Relaxed structures: Cr(110) on HfSiO4(101) (zircon structure)

The metal film is strained to fit the substrate, and the learned potential PET-MAD placed it. DFT then relaxed the substrate's upper half and the film's two nearest planes, with the rest of the film rigid.

The substrate's slab alone (16 Hf, 64 O and 16 Si atoms), relaxed in r2SCAN+rVV10:
96
Lattice="-7.1299 5.2779 0 -7.8139 -10.5557 0 0 0 26.1398" pbc="T T F"
O -11.56 -7.359 5.501
O -6.042 -7.359 5.501
O -10.011 -5.266 5.5
O -4.492 -5.266 5.5
O -7.653 -2.081 5.501
O -2.135 -2.081 5.501
O -6.104 0.012 5.5
O -0.586 0.012 5.5
Hf -7.027 -9.095 5.626
Hf -8.638 -3.817 5.626
Hf -3.12 -3.817 5.626
Hf -4.731 1.461 5.626
O -8.65 -7.894 5.895
O -10.261 -2.616 5.895
O -4.743 -2.616 5.895
O -6.354 2.662 5.895
Si -11.259 -5.962 6.246
Si -5.741 -5.962 6.246
Si -7.352 -0.684 6.246
Si -1.834 -0.684 6.246
O -12.601 -4.969 6.289
O -7.083 -4.969 6.289
O -8.694 0.309 6.289
O -3.176 0.309 6.289
Si -8.594 -7.935 7.476
Si -10.205 -2.658 7.476
Si -4.687 -2.658 7.476
Si -6.298 2.62 7.476
O -7.258 -8.925 7.64
O -8.87 -3.647 7.64
O -3.351 -3.647 7.64
O -4.963 1.631 7.64
O -11.142 -6.049 7.919
O -5.623 -6.049 7.919
O -7.235 -0.771 7.919
O -1.716 -0.771 7.919
O -9.863 -8.517 8.279
O -8.408 -6.553 8.279
O -11.474 -3.239 8.279
O -5.956 -3.239 8.279
O -10.019 -1.275 8.279
O -4.501 -1.275 8.279
O -7.567 2.039 8.279
O -6.113 4.003 8.279
Hf -12.88 -4.763 8.593
Hf -7.362 -4.763 8.593
Hf -8.973 0.515 8.593
Hf -3.455 0.515 8.593
Hf -10.207 -6.741 9.654
Hf -11.818 -1.464 9.654
Hf -6.3 -1.464 9.654
Hf -7.911 3.814 9.654
O -14.644 -4.979 9.977
O -9.126 -4.979 9.977
O -13.189 -3.013 9.977
O -7.67 -3.013 9.977
O -10.737 0.299 9.977
O -5.219 0.299 9.977
O -9.282 2.265 9.977
O -3.764 2.265 9.977
O -11.911 -5.48 10.364
O -6.393 -5.481 10.364
O -8.004 -0.203 10.364
O -2.486 -0.203 10.364
O -8.676 -7.875 10.62
O -10.287 -2.597 10.62
O -4.769 -2.597 10.62
O -6.381 2.681 10.62
Si -7.338 -8.865 10.771
Si -8.95 -3.587 10.771
Si -3.431 -3.587 10.771
Si -5.043 1.691 10.771
O -10.457 -6.557 11.986
O -4.939 -6.557 11.986
Si -11.793 -5.568 12.047
Si -6.274 -5.568 12.047
O -6.55 -1.279 11.986
O -1.032 -1.279 11.986
Si -7.886 -0.29 12.047
Si -2.367 -0.29 12.047
O -7.276 -8.912 12.353
O -8.887 -3.634 12.353
O -3.368 -3.634 12.353
O -4.98 1.644 12.353
Hf -8.897 -7.712 12.629
Hf -10.508 -2.434 12.629
Hf -4.99 -2.434 12.629
Hf -6.602 2.844 12.629
O -13.045 -6.262 12.782
O -7.526 -6.262 12.782
O -11.494 -4.168 12.782
O -5.976 -4.168 12.782
O -9.138 -0.985 12.782
O -3.619 -0.984 12.782
O -7.587 1.11 12.782
O -2.069 1.11 12.782

The strained film alone (72 Cr atoms), relaxed in r2SCAN+rVV10:
72
Lattice="-7.1299 5.2779 0 -7.8139 -10.5557 0 0 0 26.1398" pbc="T T F"
Cr -8.606 -9.611 15.09
Cr -10.153 -7.558 15.09
Cr -7.662 -6.678 15.09
Cr -5.171 -5.799 15.09
Cr -11.699 -5.506 15.09
Cr -9.208 -4.626 15.09
Cr -6.718 -3.746 15.09
Cr -13.245 -3.453 15.09
Cr -4.227 -2.867 15.09
Cr -10.755 -2.573 15.09
Cr -1.737 -1.987 15.09
Cr -8.264 -1.694 15.09
Cr -5.774 -0.814 15.09
Cr -3.283 0.066 15.09
Cr -9.811 0.359 15.09
Cr -7.32 1.238 15.09
Cr -4.829 2.118 15.09
Cr -6.376 4.171 15.09
Cr -8.134 -8.144 17.159
Cr -5.643 -7.265 17.159
Cr -12.171 -6.971 17.159
Cr -9.68 -6.092 17.159
Cr -7.19 -5.212 17.159
Cr -13.717 -4.919 17.159
Cr -4.699 -4.332 17.159
Cr -11.227 -4.039 17.159
Cr -8.736 -3.16 17.159
Cr -6.246 -2.28 17.159
Cr -3.755 -1.4 17.159
Cr -10.283 -1.107 17.159
Cr -1.264 -0.521 17.159
Cr -7.792 -0.227 17.159
Cr -5.301 0.652 17.159
Cr -2.811 1.532 17.159
Cr -9.338 1.825 17.159
Cr -6.848 2.705 17.159
Cr -8.606 -9.61 19.236
Cr -10.152 -7.558 19.236
Cr -7.662 -6.678 19.236
Cr -5.171 -5.799 19.236
Cr -11.699 -5.505 19.236
Cr -9.208 -4.626 19.236
Cr -6.718 -3.746 19.236
Cr -13.245 -3.453 19.236
Cr -4.227 -2.866 19.236
Cr -10.755 -2.573 19.236
Cr -1.736 -1.987 19.236
Cr -8.264 -1.694 19.236
Cr -5.773 -0.814 19.236
Cr -3.283 0.066 19.236
Cr -9.81 0.359 19.236
Cr -7.32 1.239 19.236
Cr -4.829 2.118 19.236
Cr -6.376 4.171 19.236
Cr -8.134 -8.144 21.318
Cr -5.643 -7.265 21.318
Cr -12.171 -6.971 21.318
Cr -9.68 -6.092 21.318
Cr -7.19 -5.212 21.318
Cr -13.717 -4.919 21.318
Cr -4.699 -4.333 21.318
Cr -11.227 -4.039 21.318
Cr -8.736 -3.16 21.318
Cr -6.246 -2.28 21.318
Cr -3.755 -1.4 21.318
Cr -10.283 -1.107 21.318
Cr -1.264 -0.521 21.318
Cr -7.792 -0.228 21.318
Cr -5.301 0.652 21.318
Cr -2.811 1.532 21.318
Cr -9.338 1.825 21.318
Cr -6.848 2.705 21.318
